Relaxed structures from a DFT study of randomly placed Cu vacancies in CuAl (C2/m); 6.0 per 100 lattice sites, or 12% of the Cu sites

They can include metastable forms, forms that only their symmetry keeps from distorting, and reference structures, such as a clean host or a free molecule. Many lattices were held, and may come from another functional. Learned potentials proposed many of the starting structures, and made any amorphous part.

A periodic cell (100 Al and 88 Cu atoms), relaxed in PBEsol with the lattice free:
188
Lattice="-1.7937 6.0007 10.9952 3.9047 12.0893 -5.528 -14.0465 2.0112 -5.5776" pbc="T T T"
Al -10.051 10.07 -8.566
Al -10.052 14.1 -8.562
Al -6.112 14.034 -8.262
Al -8.044 12.028 -8.026
Cu -10.235 8.055 -6.858
Cu -10.21 12.079 -6.9
Cu -10.232 16.12 -6.899
Cu -11.852 6.042 -6.797
Cu -11.84 10.069 -6.838
Cu -4.225 14.115 -6.849
Al -3.503 8.2 -5.692
Al -3.518 11.936 -5.733
Cu -14.043 2.023 -5.574
Al -9.502 6.045 -5.558
Cu -8.066 8.07 -5.556
Al -9.492 10.065 -5.576
Al -6.592 10.128 -5.642
Al -0.707 12.029 -5.611
Cu -8.051 12.088 -5.552
Al -9.468 14.099 -5.627
Al -6.578 14.053 -5.572
Al -12.597 4.033 -5.478
Al -6.633 6.059 -5.488
Al -12.634 8.046 -5.518
Cu -10.233 16.125 -4.351
Cu -4.32 6.056 -4.281
Cu -5.918 8.09 -4.265
Cu -11.904 10.069 -4.256
Cu -4.317 10.066 -4.344
Cu 0.134 10.1 -4.312
Cu -10.253 12.067 -4.308
Cu -5.877 12.062 -4.297
Cu 1.738 12.088 -4.273
Cu -11.876 14.099 -4.297
Cu -4.24 14.089 -4.334
Cu -11.855 2.004 -4.237
Cu -10.218 4.039 -4.218
Cu -11.83 6.05 -4.179
Cu -10.293 8.037 -4.241
Al -2.057 10.033 -3.253
Al -1.975 13.979 -3.074
Al -7.954 16.094 -3.071
Al -7.965 4.005 -2.998
Al -2.012 6.042 -3.022
Al -8.023 8.092 -2.996
Al -7.967 12.055 -3.039
Al -3.995 12.038 -2.856
Al -4.073 4.058 -2.765
Al -4.059 8.04 -2.791
Al -10.051 9.989 -2.77
Al 1.982 10.061 -2.802
Al -9.978 14.08 -2.846
Al 1.91 14.094 -2.779
Al -9.826 6.122 -2.673
Al -6.025 1.983 -2.564
Al -12.018 4.02 -2.562
Al -0.075 8.088 -2.606
Al -6.041 10.084 -2.565
Al -0.082 12.01 -2.596
Al -12.021 12.112 -2.604
Al -6.004 14.11 -2.624
Al -12 16.057 -2.634
Al -12.243 8.061 -2.487
Al -6.166 6.073 -2.325
Cu -8.145 10.003 -1.359
Cu -8.113 14.056 -1.377
Cu -3.772 14.05 -1.36
Cu -8.135 18.098 -1.376
Cu -3.786 2.043 -1.301
Cu -9.774 4.026 -1.319
Cu -2.164 4.018 -1.33
Cu -3.773 6.037 -1.278
Cu -2.156 8.069 -1.338
Cu -3.745 10.035 -1.312
Cu -9.762 12.034 -1.329
Cu -2.16 12.09 -1.336
Cu 2.187 12.089 -1.293
Cu -9.741 16.084 -1.335
Al -13.543 9.901 -0.301
Al -1.498 1.926 -0.183
Al -7.381 4.207 -0.216
Al -13.444 6.139 -0.224
Al -7.446 7.81 -0.248
Cu -5.99 2.026 -0.05
Al -10.476 6.074 -0.078
Cu -0.008 8.075 -0.068
Al -10.501 9.966 -0.086
Cu -11.952 12.01 -0.072
Al -7.364 12.025 -0.099
Cu -5.94 14.059 -0.087
Al -1.496 14.183 -0.134
Cu -11.937 16.095 -0.099
Al -7.36 16.077 -0.118
Al -4.441 16.102 -0.083
Cu -5.932 18.091 -0.059
Cu -11.949 4.046 -0.033
Cu -0.015 3.993 -0.018
Al -4.617 4.117 0.041
Al -1.438 6.033 -0.042
Cu -11.963 8.038 -0.04
Cu -5.978 9.936 -0.029
Al -1.488 10.145 0.037
Al 1.406 10.084 0.024
Al -4.507 12.015 -0.013
Cu -0.034 12.115 -0.042
Al -10.499 14.064 -0.021
Al 1.401 14.122 0.028
Al -10.507 18.088 -0.018
Al -4.629 7.901 0.074
Cu -3.797 1.985 1.22
Cu -8.182 6.009 1.235
Cu -14.184 8.041 1.239
Cu -9.777 8.015 1.217
Cu -8.169 10.004 1.159
Cu -3.796 10.002 1.237
Cu -9.771 12.036 1.236
Cu -8.103 14.078 1.229
Cu -3.779 14.069 1.187
Cu -8.117 18.07 1.214
Cu -9.713 4.019 1.264
Cu -2.192 4.028 1.326
Cu -3.687 6.016 1.35
Cu -2.192 8.043 1.267
Cu -9.692 16.071 1.277
Cu -2.21 16.086 1.35
Al -5.901 6.194 2.243
Al 0.001 12.031 2.43
Al 0.095 15.96 2.423
Al 0.06 3.926 2.495
Al -11.87 8.008 2.464
Al 0.025 8.162 2.513
Al -5.849 9.974 2.506
Al -11.87 12.051 2.456
Al -5.826 14.03 2.478
Al -5.887 18.156 2.509
Al -7.593 4.006 2.713
Al -13.928 6.021 2.676
Al -7.923 8.045 2.674
Al -13.872 10.04 2.672
Al -7.882 12.022 2.686
Al -1.999 13.982 2.706
Al -2.032 9.994 2.807
Al -3.882 12.022 2.789
Al -7.651 16.134 2.773
Al -9.934 5.986 2.938
Al -1.654 6.118 2.861
Al -9.932 10.035 2.901
Al -9.916 14.069 2.904
Al -4.187 4.042 2.992
Al -4.105 16.123 3.206
Al -3.78 7.911 3.295
Cu -7.668 6.025 4.123
Cu -12.022 10.03 4.147
Cu -5.994 12.044 4.136
Cu -0.071 14.063 4.131
Cu -1.72 16.045 4.121
Cu -1.735 4.049 4.206
Cu -13.665 8.021 4.168
Cu -6.056 8.014 4.163
Cu -7.659 10.041 4.203
Cu -0.077 10.037 4.172
Cu -1.697 12.034 4.221
Cu -7.665 14.062 4.151
Al -5.408 5.932 5.316
Al 0.625 16.177 5.265
Al -2.529 6.198 5.4
Al -11.287 8.014 5.438
Cu -9.854 10.028 5.448
Cu -3.885 12.046 5.448
Al 0.688 12.049 5.419
Cu -3.91 4.068 5.455
Al -8.42 8.001 5.51
Al -2.478 9.87 5.468
Al -5.237 9.966 5.456
Al -2.54 14.133 5.501
Cu -1.726 4.081 6.747
Cu -6.075 7.991 6.703
Cu -0.081 10.006 6.708
Cu -1.711 12.039 6.735
Cu -0.065 14.073 6.698
Cu -7.641 5.98 6.812
Cu -1.68 7.999 6.797
Cu -7.699 10.04 6.756
Al -3.852 8.167 7.758
Al 0.146 12.046 8.225
Al -5.521 6.029 8.257
Al -1.856 10.04 8.433
Al -2.112 6.041 8.511

A periodic cell (100 Al and 88 Cu atoms), relaxed in PBEsol with the lattice free:
188
Lattice="9.8156 -6.0495 -5.4873 -3.8657 -12.0728 5.4902 -10.1317 -2.0359 -11.1378" pbc="T T T"
Al -0.23 -7.975 -14.06
Al -2.142 -9.974 -14.017
Al -2.307 -6.089 -13.852
Al -4.167 -8.108 -13.771
Cu -2.006 -12.075 -12.421
Cu -0.405 -10.052 -12.376
Cu -0.436 -6.042 -12.396
Cu -6.359 -4.013 -12.365
Cu -2.003 -8.052 -12.337
Al -5.639 -14.126 -11.197
Al -2.838 -18.166 -11.059
Cu -4.226 -16.141 -11.119
Al -2.754 -14.122 -11.115
Cu -4.177 -12.101 -11.135
Al 0.369 -12.088 -11.129
Al -5.603 -10.081 -11.148
Al -2.722 -10.075 -11.053
Cu 1.763 -10.042 -11.104
Cu -4.157 -8.066 -11.123
Al -5.578 -6.046 -11.138
Al -8.716 -4.067 -11.066
Al 0.37 -7.882 -11.016
Al -2.689 -6.044 -10.955
Al 3.161 -8.069 -10.942
Cu -6.384 -16.134 -9.886
Cu -6.378 -12.105 -9.857
Cu -2.045 -16.133 -9.812
Cu -7.98 -14.109 -9.827
Cu -0.397 -14.137 -9.831
Cu -2.011 -12.111 -9.804
Cu -7.959 -10.084 -9.827
Cu -0.341 -10.052 -9.783
Cu -6.309 -8.062 -9.823
Cu -7.879 -6.055 -9.752
Cu -6.323 -4.032 -9.782
Cu -1.923 -8.07 -9.73
Al 1.624 -5.894 -8.966
Al -4.12 -16.151 -8.559
Al -4.107 -12.098 -8.579
Al 2.082 -10.184 -8.639
Al -10.051 -10.124 -8.611
Al -4.069 -8.133 -8.574
Al -10.015 -6.046 -8.601
Al 1.86 -14.17 -8.55
Al -4.07 -3.962 -8.508
Al -0.175 -16.179 -8.315
Al -6.137 -14.109 -8.317
Al -0.16 -12.124 -8.315
Al -6.146 -10.113 -8.3
Al 0.171 -8.037 -8.269
Al -0.229 -4.032 -8.274
Al -8.157 -16.107 -8.15
Al -5.855 -6.061 -8.22
Al -2.184 -14.134 -8.117
Al -2.13 -10.09 -8.108
Al -8.094 -8.052 -8.113
Al -2.179 -6.089 -8.112
Al -8.132 -4.043 -8.124
Al 3.512 -7.921 -7.967
Al -2.13 -18.118 -7.893
Al -8.106 -12.104 -7.949
Cu -10.341 -12.086 -6.985
Cu -4.253 -14.154 -6.865
Cu -11.882 -14.099 -6.911
Cu -11.877 -10.096 -6.944
Cu -4.231 -10.087 -6.87
Cu 0.117 -10.109 -6.897
Cu -10.2 -8.083 -6.903
Cu 6.01 -8.076 -6.871
Cu 0.082 -6.006 -6.852
Cu -5.911 -4.004 -6.871
Cu 1.697 -16.152 -6.832
Cu -5.883 -16.125 -6.819
Cu 0.083 -14.146 -6.83
Cu -5.848 -12.099 -6.803
Cu 1.701 -12.121 -6.841
Cu -5.86 -8.089 -6.816
Cu 7.643 -6.078 -6.797
Cu 1.695 -4.039 -6.849
Cu -4.29 -2.061 -6.814
Cu 0.102 -18.137 -6.75
Al -9.447 -13.989 -5.656
Al -9.425 -10.181 -5.671
Al 2.396 -9.977 -5.709
Al -3.531 -7.97 -5.716
Al 2.362 -6.147 -5.738
Cu -8.054 -16.048 -5.601
Cu -2.097 -14.187 -5.58
Al -3.479 -12.125 -5.605
Cu -2.057 -10.093 -5.601
Cu -8.021 -8.084 -5.579
Al -0.625 -8.047 -5.613
Cu -2.109 -5.993 -5.598
Al -3.685 -4.103 -5.572
Al -3.508 -16.304 -5.477
Al 2.436 -14.138 -5.539
Al -6.695 -14.006 -5.503
Cu 3.867 -12.102 -5.528
Al -6.67 -10.154 -5.506
Al 5.311 -10.065 -5.547
Cu 3.853 -8.038 -5.513
Al 5.353 -6.053 -5.486
Cu 3.851 -4.084 -5.514
Al -0.814 -3.917 -5.488
Al -0.653 -16.124 -5.427
Al -0.612 -12.213 -5.407
Cu 9.731 -6.127 -5.418
Al -6.478 -5.952 -5.445
Cu -10.309 -12.081 -4.392
Cu 1.713 -16.161 -4.282
Cu -5.907 -16.067 -4.273
Cu -11.849 -14.112 -4.335
Cu -4.282 -14.127 -4.315
Cu -5.86 -12.093 -4.251
Cu 1.712 -12.067 -4.29
Cu 6.056 -12.082 -4.295
Cu -4.214 -10.076 -4.292
Cu 0.099 -10.058 -4.306
Cu 7.682 -10.06 -4.255
Cu -5.792 -8.084 -4.258
Cu 6.064 -8.086 -4.262
Cu 0.079 -6.037 -4.302
Cu 1.664 -4.043 -4.262
Cu -4.365 -2.026 -4.266
Cu 0.054 -18.148 -4.233
Cu 1.666 -8.045 -4.216
Cu -4.221 -6.097 -4.202
Al -2.108 -2.091 -3.266
Al -8.024 -12.101 -3.193
Al 4.15 -16.102 -3.083
Al -1.81 -14.135 -3.108
Al -1.983 -10.142 -3.067
Al -2.011 -5.898 -3.055
Al 3.928 -12.066 -3.027
Al 3.965 -8.039 -3.001
Al 3.943 -4.046 -2.973
Al 2.015 -18.146 -2.862
Al 1.671 -14.122 -2.877
Al -10.017 -14.03 -2.826
Al -4.004 -12.139 -2.788
Al 1.934 -10.049 -2.792
Al 1.917 -6.023 -2.777
Al -4.296 -4.011 -2.835
Al 1.969 -2.036 -2.761
Al -3.722 -8.092 -2.732
Al -6.015 -10.088 -2.592
Al 5.894 -10.073 -2.553
Al -0.077 -16.275 -2.543
Al 5.85 -13.969 -2.526
Al -0.053 -12.037 -2.549
Al -0.268 -8.043 -2.501
Al -6.014 -6.246 -2.536
Al -0.192 -3.967 -2.476
Al -6.001 -14.027 -2.411
Cu 2.207 -16.124 -1.36
Cu 3.723 -14.117 -1.384
Cu -3.811 -6.026 -1.378
Cu -3.71 -14.105 -1.313
Cu -2.141 -12.062 -1.327
Cu 2.161 -12.084 -1.295
Cu -3.766 -10.108 -1.331
Cu 3.797 -10.053 -1.322
Cu 2.157 -8.042 -1.294
Cu 3.834 -6.038 -1.333
Cu 2.192 -4.032 -1.226
Al -1.517 -6.02 -0.301
Al -1.498 -2.153 -0.285
Al -1.402 -14.103 -0.075
Al -7.268 -12.208 -0.141
Cu -5.931 -10.132 -0.071
Al -1.53 -9.957 -0.106
Al 4.443 -16.188 0.032
Al 1.414 -14.1 -0.01
Cu -0.009 -12.041 0.006
Al 1.408 -10.046 0.044
Al -4.431 -8.162 0.028
Cu -0.016 -8.012 -0.012
Cu 0.014 -4.066 0.003
Al -4.482 -12.089 0.057
Al 1.463 -6.032 0.071
Cu -2.167 -12.079 1.238
Cu -2.158 -8.005 1.249
Cu 2.142 -16.097 1.278
Cu -3.77 -14.097 1.256
Al 0.055 -12.002 2.536
Al -2.277 -10.062 2.639
Al -1.863 -6.007 2.678
Al -3.973 -12.212 2.971

A periodic cell (100 Al and 88 Cu atoms), relaxed in PBEsol with the lattice free:
188
Lattice="8.0054 8.0185 5.5653 7.7565 0.0022 -11.0818 -8.0368 12.0769 -5.5913" pbc="T T T"
Al -0.169 12.007 -14.117
Al 3.638 12.106 -13.844
Al 1.775 9.999 -13.638
Al 1.574 14.111 -13.429
Cu 5.574 4.026 -12.444
Cu 3.958 5.996 -12.433
Cu -0.354 10.103 -12.42
Cu -1.987 12.07 -12.402
Cu 5.571 12.073 -12.428
Cu 3.957 14.085 -12.375
Cu 5.584 16.085 -12.428
Cu 3.946 10.104 -12.336
Al 6.256 9.975 -11.266
Al 0.333 12.329 -11.257
Al 6.356 2.015 -11.17
Al 6.191 6.112 -11.16
Al 0.425 8.064 -11.178
Al 6.336 14.065 -11.164
Cu 1.835 6.049 -11.076
Cu 7.728 8.061 -11.091
Cu 1.779 10.138 -11.089
Cu 7.737 12.045 -11.079
Al 3.049 15.955 -11.087
Al 6.328 18.07 -11.111
Al 3.341 7.991 -11.05
Al 3.094 12.182 -11.045
Cu -0.382 10.061 -9.871
Cu 5.564 12.052 -9.864
Cu 5.618 3.995 -9.798
Cu 5.577 8.093 -9.789
Cu 3.928 10.073 -9.777
Cu -2.032 12.097 -9.818
Cu 3.963 14.078 -9.793
Cu 5.564 16.05 -9.834
Cu 3.918 18.048 -9.822
Cu -0.52 14.059 -9.701
Al 1.766 14.106 -8.776
Al 7.83 4.114 -8.573
Al 2.101 6.006 -8.603
Al 7.772 7.965 -8.552
Al -4.123 11.886 -8.58
Al 7.925 12.053 -8.553
Al 7.809 16.111 -8.565
Al 1.787 10.077 -8.479
Al 5.482 6.048 -8.398
Al -0.069 8.045 -8.377
Al -0.14 12.006 -8.368
Al 11.502 12.013 -8.37
Al 11.72 3.994 -8.296
Al 5.843 10.158 -8.329
Al 5.843 13.986 -8.325
Al 5.752 18.065 -8.312
Al 6.07 1.992 -8.246
Al 3.826 3.869 -8.075
Al 9.75 6.056 -8.068
Al 3.794 8.187 -8.072
Al -2.052 10.002 -8.061
Al 3.8 12.098 -8.094
Al 3.748 16.03 -8.129
Al 9.759 9.923 -8.045
Al -2.478 14.002 -7.988
Al 9.77 14.188 -8.044
Cu 1.604 16.072 -6.961
Cu 1.742 4.038 -6.881
Cu 6.019 4.063 -6.898
Cu 7.576 5.994 -6.87
Cu 1.744 8.001 -6.866
Cu -4.22 10.041 -6.906
Cu 7.673 10.044 -6.871
Cu 1.695 12.064 -6.887
Cu 0.028 14.072 -6.944
Cu 7.675 14.053 -6.87
Cu 0.161 6.022 -6.848
Cu 11.984 5.98 -6.769
Cu 6.012 8.031 -6.833
Cu 13.63 7.995 -6.825
Cu 12.018 10.046 -6.809
Cu 6.042 16.053 -6.823
Al -3.653 12.172 -5.774
Al -0.612 8.119 -5.671
Al 2.408 14.079 -5.671
Cu 3.888 0.033 -5.574
Al 8.253 3.795 -5.622
Cu 3.88 4.029 -5.569
Al -3.462 8.043 -5.603
Al 8.385 8.013 -5.595
Al 2.381 10.036 -5.619
Cu -2.086 10.09 -5.586
Al 5.323 10.108 -5.585
Al -0.634 12.017 -5.633
Al 8.37 12.049 -5.602
Cu -8.011 12.067 -5.6
Cu 3.857 12.052 -5.564
Al 5.34 13.981 -5.602
Cu 3.852 16.061 -5.581
Al 2.409 18.085 -5.614
Al 2.438 2.1 -5.511
Al 5.413 2.116 -5.485
Cu 9.767 5.933 -5.534
Al 2.4 5.95 -5.464
Cu 3.864 8.02 -5.511
Al 11.243 8.01 -5.513
Cu 9.841 10.038 -5.52
Cu -2.105 14.051 -5.538
Al -0.679 16.077 -5.549
Al 5.272 18.08 -5.492
Al 5.345 5.937 -5.374
Al 11.313 12.116 -5.381
Cu 7.633 6.033 -4.262
Cu 0.056 6.073 -4.26
Cu 1.623 8.048 -4.264
Cu -4.263 10.094 -4.337
Cu 0.035 10.055 -4.257
Cu 7.597 10.054 -4.311
Cu -5.882 12.106 -4.314
Cu 1.666 12.052 -4.313
Cu 7.648 14.049 -4.291
Cu -4.323 14.075 -4.293
Cu 0.061 14.067 -4.277
Cu 1.681 16.084 -4.31
Cu 0.069 18.11 -4.272
Cu 13.605 8.023 -4.24
Cu 5.999 8.063 -4.224
Cu 12.031 10.015 -4.182
Cu 6.01 12.05 -4.22
Cu 6.017 16.036 -4.241
Al 4.088 4.158 -3.132
Al -2.059 10.211 -3.069
Al -1.994 5.877 -3.04
Al 9.86 5.988 -2.99
Al 3.892 8.107 -2.987
Al 9.867 10.024 -3.005
Al 3.932 12.013 -2.992
Al -2.046 14.066 -3.043
Al 3.923 16.073 -3.018
Al 7.552 4.022 -2.846
Al 1.869 6.01 -2.765
Al 1.941 14.067 -2.8
Al 2.325 2.009 -2.717
Al -3.692 8.08 -2.707
Al 7.876 8.084 -2.746
Al 1.841 10.044 -2.747
Al 7.863 12.037 -2.742
Al 1.869 18.12 -2.736
Al 0.037 3.961 -2.635
Al -0.084 12.112 -2.562
Al 5.865 14.059 -2.557
Al -0.079 16.054 -2.569
Al 5.868 6.182 -2.498
Al 11.823 8.046 -2.534
Al -0.338 8.066 -2.496
Al 5.908 10.052 -2.344
Cu 2.2 4.025 -1.319
Cu 3.763 6.032 -1.31
Cu 8.091 6.026 -1.262
Cu 2.115 8.046 -1.27
Cu 9.743 8.035 -1.279
Cu 3.722 10.07 -1.284
Cu 2.142 12.056 -1.269
Cu 3.767 14.017 -1.268
Cu 2.172 16.059 -1.257
Cu 8.158 10.051 -1.185
Al 1.507 1.948 -0.123
Al 4.48 3.924 -0.143
Cu -0.015 4.04 -0.051
Al 4.561 8.108 -0.068
Al 1.386 6.036 0.047
Cu 5.932 6.055 0.046
Al 4.565 11.971 0.037
Cu 5.963 14.007 -0.038
Cu 0.022 16.048 -0.008
Al 1.46 18.119 -0.01
Al 7.308 8.132 0.091
Al 7.391 11.975 0.114
Al 1.445 10.131 0.175
Al 1.49 13.97 0.176
Cu 3.756 5.998 1.248
Cu 2.14 3.978 1.258
Cu 2.139 8.03 1.327
Cu 9.754 8.046 1.322
Cu 3.762 10.013 1.27
Cu 3.803 14.085 1.324
Cu 8.232 10.032 1.405
Cu 2.216 16.075 1.357
Al 5.999 10.09 2.394
Al 6.024 5.997 2.581
Al 4.079 8.01 2.728
Al 8.008 8.116 3.064
